Relaxed point defects in GeSb2Se4 (R3m)

Each is one defect in a periodic cell, named by the atoms that it adds and removes. Nearby atoms may have rearranged, and its site needn't be the most stable one. Unless it was free, the lattice is the bulk crystal's, which may come from another functional.

One Se vacancy (Ge7Sb14Se27, charge +2), loosely relaxed in r2SCAN+rVV10:
48
Lattice="-9.9602 -3.4503 0 -7.9681 6.9006 0 -1.992 -1.1501 -13.2059" pbc="T T T"
Ge -13.892 -1.176 -13.158
Ge -5.988 -1.182 -13.175
Ge -9.96 5.672 -13.171
Ge -9.945 -1.198 -13.136
Ge -15.913 2.237 -13.12
Ge -11.921 2.276 -13.11
Ge -7.934 2.285 -13.125
Se -3.948 -0.034 -11.96
Se -9.993 -3.502 -11.927
Se -15.864 -0.081 -11.869
Se -11.911 -0.012 -11.885
Se -7.95 -0.018 -11.905
Se -13.938 3.459 -11.907
Se -9.906 3.457 -11.849
Se -13.93 1.141 -9.159
Se -8 -2.287 -9.149
Se -11.938 4.611 -9.131
Se -11.98 -2.336 -9.026
Se -7.804 4.664 -8.966
Se -6.022 0.921 -8.945
Se -10.123 1.273 -8.938
Sb -15.825 2.393 -7.668
Sb -5.988 -1.284 -7.577
Sb -12.069 2.38 -7.635
Sb -13.949 -1.209 -7.492
Sb -10.028 -1.125 -7.481
Sb -9.931 5.781 -7.486
Sb -7.971 2.301 -7.312
Se -3.979 0 -5.677
Se -9.969 -3.407 -5.64
Se -11.967 -0.023 -5.644
Se -7.977 0.011 -5.605
Se -9.943 3.428 -5.554
Se -5.98 3.442 -5.557
Sb -11.945 -2.289 -4
Sb -9.908 1.153 -3.821
Sb -5.985 1.23 -3.827
Sb -8.039 4.578 -3.806
Sb -7.852 -2.361 -3.607
Sb -13.965 1.302 -3.645
Sb -12.073 4.557 -3.592
Se -9.826 -1.252 -2.303
Se -3.984 2.518 -2.3
Se -10.113 5.707 -2.276
Se -7.962 2.336 -2.224
Se -5.994 -1.093 -2.051
Se -15.976 2.299 -2.072
Se -11.931 2.307 -2.074

One Se vacancy (Ge7Sb14Se27, charge -2), relaxed in r2SCAN+rVV10:
48
Lattice="-9.9602 -3.4503 0 -7.9681 6.9006 0 -1.992 -1.1501 -13.2059" pbc="T T T"
Ge -5.747 -1.209 -13.106
Ge -10.084 5.675 -13.136
Se -11.858 0.232 -12.155
Se -10.07 -3.456 -12.133
Se -7.704 -0.058 -12.133
Se -15.839 0.064 -12.054
Se -3.916 0.065 -11.87
Se -13.946 3.475 -11.928
Se -9.983 3.518 -11.895
Se -11.939 -2.297 -9.091
Se -9.974 1.097 -9.06
Se -6.003 1.17 -9.057
Se -8.034 4.556 -9.068
Se -8.075 -2.327 -9.037
Se -13.954 1.121 -9.029
Se -12.007 4.627 -8.983
Sb -8.004 2.319 -7.571
Sb -9.988 -1.16 -7.548
Sb -14.013 -1.091 -7.511
Sb -9.992 5.764 -7.521
Sb -5.914 -1.121 -7.41
Sb -12.017 2.248 -7.389
Sb -16.007 2.373 -7.407
Se -13.986 3.443 -5.712
Se -5.925 3.428 -5.685
Se -9.966 -3.418 -5.592
Se -8.004 0.028 -5.562
Se -3.987 -0.017 -5.618
Se -9.974 3.497 -5.615
Se -11.988 -0.004 -5.55
Sb -9.998 1.137 -3.787
Sb -8.025 -2.216 -3.745
Sb -13.935 1.139 -3.745
Sb -5.986 1.279 -3.732
Sb -11.905 4.773 -3.702
Sb -8.041 4.767 -3.693
Sb -2.017 -0.466 -2.285
Se -9.926 -1.106 -2.199
Se -5.954 -1.031 -2.162
Se -11.967 2.302 -2.162
Se -7.982 2.38 -2.163
Se -4.048 2.418 -2.155
Se -15.986 2.41 -2.121
Ge -8.011 -0.003 -0.307
Ge -5.764 3.392 -0.172
Ge -11.884 0.136 -0.116
Ge -13.951 3.475 -0.135
Ge -9.892 3.699 -0.058

One Se vacancy (Ge7Sb14Se27, charge -3, atomic moments summing to 0.6 μB), loosely relaxed in r2SCAN+rVV10:
48
Lattice="-9.9602 -3.4503 0 -7.9681 6.9006 0 -1.992 -1.1501 -13.2059" pbc="T T T"
Ge -5.9 -1.119 -13.172
Ge -2.046 -1.137 -13.162
Se -9.942 -3.404 -12.056
Se -11.887 0.174 -12.144
Se -7.884 0.047 -12.029
Se -15.856 0.055 -12.038
Se -3.95 0.108 -11.901
Se -13.929 3.524 -11.949
Se -9.987 3.553 -11.934
Se -11.92 -2.311 -9.095
Se -8.042 -2.32 -9.051
Se -13.935 1.113 -9.067
Se -9.983 1.111 -9.076
Se -5.998 1.152 -9.067
Se -8.028 4.56 -9.09
Se -12.001 4.632 -9.017
Sb -8.002 2.315 -7.569
Sb -9.968 -1.171 -7.52
Sb -13.99 -1.107 -7.513
Sb -9.977 5.764 -7.523
Sb -5.9 -1.121 -7.413
Sb -12.006 2.236 -7.421
Sb -15.984 2.375 -7.425
Se -13.981 3.437 -5.707
Se -5.923 3.423 -5.681
Se -9.964 -3.425 -5.63
Se -11.978 -0.018 -5.583
Se -7.99 0.029 -5.574
Se -3.962 0.008 -5.636
Se -9.969 3.473 -5.615
Sb -10.003 1.087 -3.783
Sb -8.047 -2.223 -3.729
Sb -13.946 1.121 -3.744
Sb -5.933 1.262 -3.733
Sb -11.896 4.727 -3.667
Sb -8.064 4.724 -3.668
Se -9.972 -1.134 -2.243
Se -5.965 -1.054 -2.167
Sb -2.006 -0.68 -2.181
Se -11.964 2.307 -2.181
Se -7.971 2.352 -2.178
Se -4.022 2.405 -2.194
Se -15.961 2.392 -2.143
Ge -7.975 0.069 -0.181
Ge -11.883 0.076 -0.094
Ge -13.929 3.5 -0.086
Ge -5.865 3.456 -0.117
Ge -9.919 3.783 -0.12

One Sb vacancy (Ge7Sb13Se28, charge -3), relaxed in r2SCAN+rVV10:
48
Lattice="-9.9602 -3.4503 0 -7.9681 6.9006 0 -1.992 -1.1501 -13.2059" pbc="T T T"
Se -9.897 -3.445 -11.981
Se -15.904 0.031 -11.961
Se -11.944 0.036 -11.982
Se -7.896 0.023 -11.975
Se -3.934 -0.001 -11.988
Se -9.941 3.439 -11.982
Se -13.91 3.481 -11.945
Se -11.97 -2.345 -9.024
Se -7.993 -2.305 -9.016
Se -10.003 1.111 -9.028
Se -5.972 1.109 -9.013
Se -13.985 1.159 -8.991
Se -11.973 4.581 -9.032
Se -8.027 4.562 -8.996
Sb -9.979 -1.161 -7.506
Sb -5.994 -1.14 -7.473
Sb -11.995 2.292 -7.471
Sb -9.965 5.735 -7.46
Sb -13.999 -1.24 -7.389
Sb -15.867 2.3 -7.375
Sb -8.043 2.354 -7.397
Se -9.981 -3.454 -5.561
Se -11.957 0.004 -5.569
Se -7.975 -0.015 -5.576
Se -4.007 -0.033 -5.582
Se -13.916 3.458 -5.597
Se -9.985 3.464 -5.59
Se -5.983 3.452 -5.62
Sb -11.995 -2.415 -3.691
Sb -7.894 -2.234 -3.686
Sb -5.976 1.062 -3.707
Sb -13.883 1.221 -3.697
Sb -10.075 1.229 -3.688
Sb -8.068 4.625 -3.69
Se -5.93 -1.141 -2.234
Se -3.991 2.294 -2.15
Se -11.982 2.399 -2.243
Se -10.023 5.721 -2.216
Se -9.97 -1.131 -2.15
Se -15.928 2.341 -2.143
Se -8.004 2.327 -2.136
Ge -11.915 0.047 -0.068
Ge -7.891 -0.016 -0.051
Ge -7.973 6.885 -0.069
Ge -3.926 -0.002 -0.03
Ge -9.96 3.445 -0.032
Ge -13.913 3.459 -0.019
Ge -5.947 3.461 -0.018

One Ge vacancy (Ge6Sb14Se28, charge -2), relaxed in r2SCAN+rVV10:
48
Lattice="-9.9602 -3.4503 0 -7.9681 6.9006 0 -1.992 -1.1501 -13.2059" pbc="T T T"
Ge -9.887 -1.283 -13.133
Ge -14.026 -1.205 -13.059
Ge -5.845 -1.073 -13.089
Ge -11.806 2.158 -13.098
Ge -8.013 2.294 -13.115
Ge -15.877 2.396 -13.122
Se -9.775 -3.419 -11.917
Se -11.921 -0.149 -11.878
Se -7.914 -0.025 -11.94
Se -15.972 0.116 -11.884
Se -9.947 3.27 -11.921
Se -13.784 3.46 -11.919
Se -4.131 0.15 -11.769
Se -11.979 -2.324 -9.071
Se -7.989 -2.332 -9.091
Se -13.955 1.128 -9.081
Se -9.963 1.121 -9.08
Se -5.995 1.141 -9.092
Se -11.966 4.585 -9.08
Se -8.003 4.595 -9.082
Sb -15.963 2.301 -7.554
Sb -13.974 -1.152 -7.54
Sb -9.973 -1.145 -7.52
Sb -5.987 -1.149 -7.537
Sb -11.956 2.303 -7.533
Sb -7.984 2.308 -7.533
Sb -9.986 5.761 -7.515
Se -9.968 -3.466 -5.611
Se -11.956 -0.002 -5.618
Se -7.979 0 -5.624
Se -3.998 -0.001 -5.631
Se -9.968 3.432 -5.608
Se -13.936 3.474 -5.605
Se -5.982 3.461 -5.609
Sb -7.987 -2.289 -3.76
Sb -9.993 1.143 -3.752
Sb -13.977 1.176 -3.758
Sb -11.982 -2.302 -3.72
Sb -6.006 1.164 -3.729
Sb -11.939 4.618 -3.745
Sb -7.983 4.62 -3.734
Se -9.989 -1.158 -2.159
Se -5.99 -1.127 -2.177
Se -15.954 2.345 -2.171
Se -11.954 2.33 -2.191
Se -7.99 2.335 -2.161
Se -4.005 2.336 -2.165
Se -9.944 5.823 -2.127

One Ge vacancy (Ge6Sb14Se28, charge -1, atomic moments summing to 0.7 μB), relaxed in r2SCAN+rVV10:
48
Lattice="-9.9602 -3.4503 0 -7.9681 6.9006 0 -1.992 -1.1501 -13.2059" pbc="T T T"
Ge -9.873 -1.277 -13.112
Ge -14.037 -1.205 -13.068
Ge -5.855 -1.082 -13.078
Ge -11.811 2.145 -13.061
Ge -8.039 2.289 -13.117
Ge -15.877 2.398 -13.098
Se -9.783 -3.426 -11.921
Se -11.916 -0.17 -11.877
Se -7.914 -0.03 -11.925
Se -15.987 0.116 -11.9
Se -9.959 3.263 -11.91
Se -13.773 3.43 -11.9
Se -4.12 0.145 -11.799
Se -11.988 -2.315 -9.081
Se -7.995 -2.327 -9.091
Se -13.956 1.137 -9.08
Se -9.972 1.126 -9.081
Se -6.016 1.16 -9.099
Se -11.972 4.595 -9.087
Se -8.017 4.606 -9.086
Sb -13.967 -1.15 -7.533
Sb -9.978 -1.141 -7.524
Sb -5.997 -1.147 -7.547
Sb -15.963 2.301 -7.545
Sb -11.957 2.306 -7.538
Sb -7.984 2.307 -7.535
Sb -9.988 5.76 -7.519
Se -9.969 -3.466 -5.61
Se -11.955 0.003 -5.623
Se -7.979 0.001 -5.625
Se -3.999 0.01 -5.619
Se -13.946 3.476 -5.609
Se -9.974 3.453 -5.605
Se -5.979 3.455 -5.61
Sb -7.982 -2.281 -3.753
Sb -9.985 1.141 -3.752
Sb -13.975 1.182 -3.754
Sb -11.931 4.616 -3.753
Sb -11.97 -2.303 -3.729
Sb -5.998 1.162 -3.728
Sb -7.975 4.617 -3.746
Se -9.974 -1.146 -2.162
Se -5.983 -1.13 -2.179
Se -15.945 2.342 -2.168
Se -11.947 2.33 -2.192
Se -7.981 2.331 -2.164
Se -3.987 2.329 -2.168
Se -9.923 5.81 -2.141

One interstitial Se atom (Ge7Sb14Se29, charge -2), loosely relaxed in r2SCAN+rVV10:
50
Lattice="-9.9602 -3.4503 0 -7.9681 6.9006 0 -1.992 -1.1501 -13.2059" pbc="T T T"
Ge -6.141 -1.223 -13.196
Ge -13.891 -1.103 -13.191
Ge -7.918 2.208 -13.158
Ge -10.005 -1.143 -13.104
Se -14.176 3.362 -12.131
Se -9.918 3.403 -11.983
Se -10.029 -3.508 -11.904
Se -3.963 -0.058 -11.947
Se -15.874 -0.031 -11.948
Se -11.96 0.082 -11.907
Se -8 -0.049 -11.823
Sb -10.231 5.605 -9.79
Se -12.647 4.105 -9.646
Se -11.916 -1.886 -9.172
Se -7.706 4.384 -9.026
Se -8.09 -2.35 -8.905
Se -5.88 1.117 -8.935
Se -9.883 1.181 -8.925
Se -13.908 1.116 -8.799
Sb -5.543 -1.222 -7.624
Sb -11.873 2.547 -7.548
Sb -9.954 -1.154 -7.442
Sb -13.799 -1.13 -7.411
Sb -16.016 2.323 -7.355
Sb -7.887 2.261 -7.355
Se -10.793 5.503 -7.236
Se -10.085 -3.507 -5.485
Se -11.95 0.083 -5.465
Se -13.941 3.437 -5.491
Se -7.921 -0.062 -5.444
Se -5.968 3.421 -5.448
Se -9.891 3.275 -5.276
Se -4.19 0.135 -5.103
Sb -8.095 -2.361 -3.742
Sb -13.948 1.171 -3.689
Sb -11.974 -2.252 -3.623
Sb -9.909 1.158 -3.632
Sb -6.035 1.169 -3.554
Sb -12.038 4.637 -3.577
Sb -8.017 4.579 -3.606
Se -9.933 -1.269 -1.99
Se -6.05 -1.169 -2.035
Se -15.939 2.272 -2.041
Se -11.967 2.29 -2.018
Se -4.011 2.353 -2.015
Se -10.025 5.797 -2.029
Se -8.112 2.409 -1.897
Ge -9.957 -3.449 -0.11
Ge -14.081 3.336 -0.083
Ge -9.995 3.408 -0.081

One interstitial Sb atom (Ge7Sb15Se28, charge +5), relaxed in r2SCAN+rVV10:
50
Lattice="-9.9602 -3.4503 0 -7.9681 6.9006 0 -1.992 -1.1501 -13.2059" pbc="T T T"
Ge -7.966 2.374 -13.191
Ge -6.024 -1.15 -13.104
Ge -9.706 -1.217 -12.419
Ge -15.832 2.346 -12.409
Se -11.778 -0.127 -12.011
Se -3.945 -0.049 -11.983
Se -9.952 3.475 -11.992
Se -15.846 0.03 -11.919
Se -13.77 3.437 -11.76
Se -9.96 -3.506 -11.59
Se -7.849 0.013 -11.556
Se -9.959 1.135 -9.185
Se -5.962 1.129 -9.163
Se -11.952 4.572 -9.15
Se -8.01 4.562 -9.25
Se -7.961 -2.411 -9.103
Se -12.039 -2.312 -9.111
Se -13.889 1.085 -9.137
Sb -7.961 2.277 -7.823
Sb -15.93 2.238 -7.708
Sb -10.016 5.738 -7.705
Sb -9.969 -1.18 -7.61
Sb -5.949 -1.164 -7.589
Sb -11.963 2.255 -7.643
Sb -13.93 -1.191 -7.519
Se -9.945 -3.407 -5.697
Se -3.99 -0.057 -5.737
Se -11.93 -0.021 -5.664
Se -7.955 -0.025 -5.744
Se -13.962 3.381 -5.723
Se -5.983 3.347 -5.456
Se -9.96 3.453 -5.547
Sb -8.047 -2.268 -4.284
Sb -11.876 4.549 -4.02
Sb -13.922 1.049 -3.821
Sb -9.963 1.058 -3.832
Sb -5.975 1.239 -3.806
Sb -8.062 4.6 -3.801
Sb -11.991 -2.314 -3.746
Se -10.044 -1.223 -2.288
Se -11.795 2.242 -2.301
Se -7.962 2.41 -2.274
Se -3.986 2.285 -2.2
Se -10.018 5.709 -2.204
Se -15.888 2.227 -2.109
Sb -14.005 4.079 -1.738
Se -6.97 -0.441 -1.464
Ge -11.774 -0.177 -0.159
Ge -9.851 3.432 -0.076
Ge -8 6.845 -0.058

One interstitial Sb atom (Ge7Sb15Se28, charge +3), loosely relaxed in r2SCAN+rVV10:
50
Lattice="-9.9602 -3.4503 0 -7.9681 6.9006 0 -1.992 -1.1501 -13.2059" pbc="T T T"
Ge -6.134 -1.315 -13.201
Ge -15.84 2.159 -13.198
Se -3.879 -0.069 -12.261
Se -9.87 3.53 -12.266
Se -10.001 -3.434 -12.178
Se -15.832 -0.056 -11.912
Se -7.935 0.01 -11.892
Se -11.921 0.091 -11.887
Se -13.999 3.387 -11.866
Sb -9.933 5.753 -10.656
Se -7.981 -2.293 -9.05
Se -13.967 1.128 -8.998
Se -9.981 1.133 -9.027
Se -6.006 1.15 -9.009
Se -12.016 -2.316 -8.867
Se -11.962 4.572 -8.923
Se -8.008 4.628 -8.873
Sb -9.931 -1.134 -7.483
Sb -6.021 -1.118 -7.518
Sb -11.957 2.226 -7.459
Sb -8.001 2.245 -7.462
Sb -15.873 2.355 -7.47
Sb -14.023 -1.106 -7.401
Sb -9.991 5.758 -7.131
Se -11.947 -0.011 -5.571
Se -7.959 0.019 -5.577
Se -13.952 3.429 -5.576
Se -5.985 3.458 -5.55
Se -9.948 -3.428 -5.504
Se -4.023 0.018 -5.495
Se -9.988 3.435 -5.526
Sb -13.931 1.131 -3.792
Sb -11.973 -2.286 -3.726
Sb -7.93 -2.28 -3.738
Sb -9.953 1.177 -3.691
Sb -12.001 4.608 -3.727
Sb -7.978 4.592 -3.73
Sb -5.996 1.183 -3.642
Se -9.93 -1.127 -2.175
Se -15.918 2.312 -2.206
Se -9.979 5.763 -2.168
Se -5.936 -1.091 -2.083
Se -11.962 2.31 -2.105
Se -7.98 2.324 -2.069
Se -4.006 2.346 -2.114
Ge -9.906 -3.448 -0.568
Ge -11.839 0.141 -0.032
Ge -7.984 0.213 -0.012
Ge -5.754 3.345 -0.041
Ge -10.081 3.45 -0.013

One interstitial Ge atom (Ge8Sb14Se28, charge +4), loosely relaxed in r2SCAN+rVV10:
50
Lattice="-9.9602 -3.4503 0 -7.9681 6.9006 0 -1.992 -1.1501 -13.2059" pbc="T T T"
Se -3.957 -0.038 -12.068
Se -13.802 3.508 -12.08
Se -9.978 -3.482 -11.968
Se -7.883 -0.056 -11.978
Se -15.867 0.002 -12.02
Se -11.896 0.075 -11.987
Se -9.961 3.524 -12.028
Ge -11.902 4.642 -11.165
Se -11.993 -2.323 -9.034
Se -7.998 -2.307 -9.039
Se -13.944 1.081 -9.008
Se -9.998 1.12 -8.999
Se -6.063 1.132 -9.016
Se -8.003 4.601 -9.023
Se -12.002 4.597 -8.793
Sb -13.997 -1.184 -7.526
Sb -9.987 -1.166 -7.547
Sb -15.934 2.305 -7.537
Sb -8.004 2.333 -7.506
Sb -6.16 -1.058 -7.369
Sb -11.975 2.118 -7.355
Sb -9.873 5.834 -7.396
Se -11.96 -0.005 -5.594
Se -8.008 0.002 -5.583
Se -9.972 -3.456 -5.538
Se -4.001 -0.041 -5.51
Se -13.968 3.423 -5.536
Se -5.966 3.448 -5.53
Se -9.961 3.456 -5.492
Sb -6 1.165 -3.763
Sb -7.981 4.566 -3.778
Sb -11.982 4.657 -3.763
Sb -11.941 -2.346 -3.685
Sb -7.951 -2.27 -3.706
Sb -13.964 1.182 -3.746
Sb -9.989 1.185 -3.69
Se -7.982 2.323 -2.155
Se -9.964 5.784 -2.18
Se -9.961 -1.157 -2.108
Se -5.982 -1.117 -2.13
Se -11.924 2.264 -2.053
Se -4.069 2.33 -2.085
Se -15.876 2.363 -2.075
Ge -9.829 -3.344 -0.22
Ge -4.073 0.054 -0.22
Ge -9.855 3.32 -0.209
Ge -11.869 0.263 -0.079
Ge -5.741 3.268 -0.059
Ge -14.143 3.386 -0.051
Ge -7.945 -0.021 -0.041

One interstitial Ge atom (Ge8Sb14Se28, charge +2), loosely relaxed in r2SCAN+rVV10:
50
Lattice="-9.9602 -3.4503 0 -7.9681 6.9006 0 -1.992 -1.1501 -13.2059" pbc="T T T"
Ge -6.094 -1.28 -13.189
Ge -9.969 -0.996 -13.192
Ge -15.86 2.185 -13.18
Se -3.843 -0.08 -12.169
Se -9.891 3.561 -12.174
Se -10.031 -3.475 -12.101
Se -15.851 -0.045 -11.9
Se -7.932 0.014 -11.882
Se -11.915 0.083 -11.883
Se -13.989 3.408 -11.86
Ge -9.924 5.745 -10.651
Se -7.98 -2.303 -9.066
Se -13.968 1.124 -9.031
Se -9.984 1.13 -9.041
Se -6 1.147 -9.037
Se -12.001 -2.331 -8.901
Se -11.946 4.595 -8.944
Se -8.039 4.637 -8.914
Sb -9.934 -1.133 -7.484
Sb -6.025 -1.125 -7.525
Sb -11.972 2.243 -7.471
Sb -7.988 2.25 -7.472
Sb -15.879 2.334 -7.475
Sb -14.001 -1.111 -7.422
Sb -9.989 5.76 -7.228
Se -11.946 -0.01 -5.581
Se -7.959 0.017 -5.565
Se -13.954 3.435 -5.585
Se -5.988 3.456 -5.56
Se -9.94 -3.431 -5.518
Se -4.02 0.025 -5.504
Se -9.985 3.435 -5.534
Sb -13.94 1.142 -3.779
Sb -11.966 -2.294 -3.729
Sb -7.946 -2.283 -3.746
Sb -9.953 1.169 -3.701
Sb -5.987 1.177 -3.662
Sb -11.996 4.605 -3.729
Sb -7.971 4.601 -3.733
Se -9.927 -1.123 -2.179
Se -15.913 2.308 -2.206
Se -9.991 5.758 -2.179
Se -5.944 -1.089 -2.099
Se -11.967 2.31 -2.129
Se -7.979 2.325 -2.092
Se -3.993 2.349 -2.132
Ge -9.912 -3.449 -0.452
Ge -11.852 0.114 -0.01
Ge -5.805 3.371 -0.024
Ge -10.058 3.46 -0.001

Se in place of one Sb atom (Ge7Sb13Se29, charge +1), loosely relaxed in r2SCAN+rVV10:
49
Lattice="-9.9602 -3.4503 0 -7.9681 6.9006 0 -1.992 -1.1501 -13.2059" pbc="T T T"
Ge -9.747 -1.264 -12.792
Se -11.776 -0.118 -12.1
Se -15.831 -0.055 -11.97
Se -3.96 0.025 -12.015
Se -13.82 3.397 -11.957
Se -9.91 3.547 -12.003
Se -9.96 -3.505 -11.896
Se -7.932 0.007 -11.799
Se -7.974 -2.368 -9.075
Se -5.938 1.014 -9.087
Se -13.953 1.139 -9.072
Se -9.989 1.167 -9.09
Se -11.948 4.578 -9.05
Se -7.967 4.611 -9.057
Se -11.987 -2.311 -9.039
Sb -12.023 2.308 -7.553
Sb -13.978 -1.293 -7.503
Sb -9.949 -1.142 -7.545
Sb -5.98 -1.129 -7.534
Sb -15.878 2.308 -7.528
Sb -8.102 2.353 -7.514
Sb -9.971 5.742 -7.499
Se -3.997 -0.043 -5.678
Se -9.913 3.427 -5.714
Se -9.899 -3.369 -5.576
Se -11.959 -0.057 -5.599
Se -7.991 0.011 -5.603
Se -13.913 3.429 -5.561
Se -5.975 3.405 -5.434
Sb -12.059 -2.266 -3.892
Sb -14.009 1.243 -3.875
Sb -9.977 1.157 -3.883
Sb -8.023 -2.266 -3.771
Sb -7.998 4.602 -3.815
Sb -6.005 1.162 -3.601
Se -11.86 4.552 -3.122
Se -10.062 -1.12 -2.311
Se -15.963 2.316 -2.225
Se -3.99 2.291 -2.182
Se -7.977 2.392 -2.221
Se -11.898 2.391 -2.089
Se -10.003 5.723 -2.056
Se -6.608 -0.783 -1.615
Ge -11.952 -0.063 -0.102
Ge -0.052 0.012 -0.076
Ge -9.852 3.504 -0.065
Ge -3.955 -0.081 -0.048
Ge -13.807 3.392 -0.038
Ge -5.935 3.468 -0.025

Sb in place of one Se atom (Ge7Sb15Se27, charge -1), loosely relaxed in r2SCAN+rVV10:
49
Lattice="-9.9602 -3.4503 0 -7.9681 6.9006 0 -1.992 -1.1501 -13.2059" pbc="T T T"
Ge -13.902 -1.117 -13.192
Ge -9.924 -1.147 -13.168
Ge -5.944 -1.147 -13.181
Ge -19.887 2.309 -13.169
Ge -15.944 2.271 -13.194
Ge -11.927 2.296 -13.162
Ge -7.913 2.274 -13.184
Se -9.924 -3.452 -11.915
Se -15.911 0.005 -11.924
Se -11.912 0.016 -11.901
Se -7.901 0.005 -11.911
Se -3.942 0.057 -11.931
Se -13.943 3.443 -11.923
Se -9.908 3.452 -11.909
Sb -11.957 4.579 -9.444
Se -11.949 -2.297 -9.041
Se -8.026 -2.323 -9.046
Se -14.035 1.11 -9.031
Se -9.959 1.083 -9.048
Se -6.004 1.177 -9.034
Se -7.968 4.565 -9.015
Sb -5.964 -1.171 -7.671
Sb -11.973 2.321 -7.662
Sb -10.009 5.725 -7.625
Sb -9.975 -1.162 -7.466
Sb -13.969 -1.157 -7.443
Sb -15.954 2.304 -7.438
Sb -7.999 2.299 -7.438
Se -3.992 -0.007 -5.557
Se -13.938 3.448 -5.577
Se -9.979 3.444 -5.558
Se -5.99 3.452 -5.593
Se -9.952 -3.442 -5.499
Se -11.961 -0.052 -5.513
Se -7.995 0.033 -5.508
Sb -11.977 -2.266 -3.771
Sb -7.994 -2.307 -3.761
Sb -9.947 1.135 -3.761
Sb -5.981 1.141 -3.709
Sb -13.947 1.186 -3.72
Sb -11.964 4.606 -3.728
Sb -8.023 4.606 -3.721
Se -9.959 -1.132 -2.153
Se -15.946 2.33 -2.153
Se -5.979 -1.108 -2.138
Se -11.98 2.344 -2.144
Se -7.973 2.314 -2.138
Se -3.988 2.349 -2.133
Se -9.969 5.75 -2.141

Ge in place of one Se atom (Ge8Sb14Se27, charge -2), loosely relaxed in r2SCAN+rVV10:
49
Lattice="-9.9602 -3.4503 0 -7.9681 6.9006 0 -1.992 -1.1501 -13.2059" pbc="T T T"
Ge -13.881 -1.151 -13.202
Ge -9.912 -1.154 -13.194
Ge -5.854 -1.197 -13.184
Ge -7.938 2.276 -13.204
Se -9.902 -3.466 -11.976
Se -15.894 0 -11.962
Se -11.903 -0.014 -11.973
Se -7.927 0.023 -11.951
Se -3.921 0.005 -11.917
Se -13.885 3.464 -11.915
Se -9.942 3.465 -11.932
Se -11.931 -2.334 -9.073
Se -8.006 -2.338 -9.063
Se -13.988 1.119 -9.054
Se -10.006 1.119 -9.072
Se -6.002 1.126 -9.064
Se -11.986 4.638 -9.053
Se -8.017 4.563 -9.068
Sb -9.989 -1.186 -7.539
Sb -14.006 -1.133 -7.475
Sb -5.949 -1.15 -7.512
Sb -15.934 2.316 -7.466
Sb -11.975 2.26 -7.455
Sb -8.016 2.316 -7.544
Sb -9.988 5.756 -7.535
Se -11.963 0.058 -5.668
Se -13.976 3.421 -5.662
Se -5.958 3.406 -5.666
Se -9.972 -3.439 -5.598
Se -7.983 0.002 -5.573
Se -3.997 -0.011 -5.621
Se -9.975 3.439 -5.633
Sb -7.978 -2.299 -3.811
Sb -13.97 1.158 -3.808
Sb -9.996 1.17 -3.815
Sb -5.985 1.175 -3.799
Sb -11.969 -2.419 -3.529
Sb -11.874 4.684 -3.533
Sb -8.101 4.676 -3.529
Se -9.932 -1.126 -2.182
Se -5.988 -1.098 -2.164
Se -15.938 2.338 -2.163
Se -11.978 2.305 -2.166
Se -7.989 2.305 -2.168
Se -4.023 2.343 -2.158
Ge -9.978 5.78 -1.901
Ge -13.917 3.448 -0.002
Ge -9.93 3.532 -0.012
Ge -7.993 6.855 -0.002
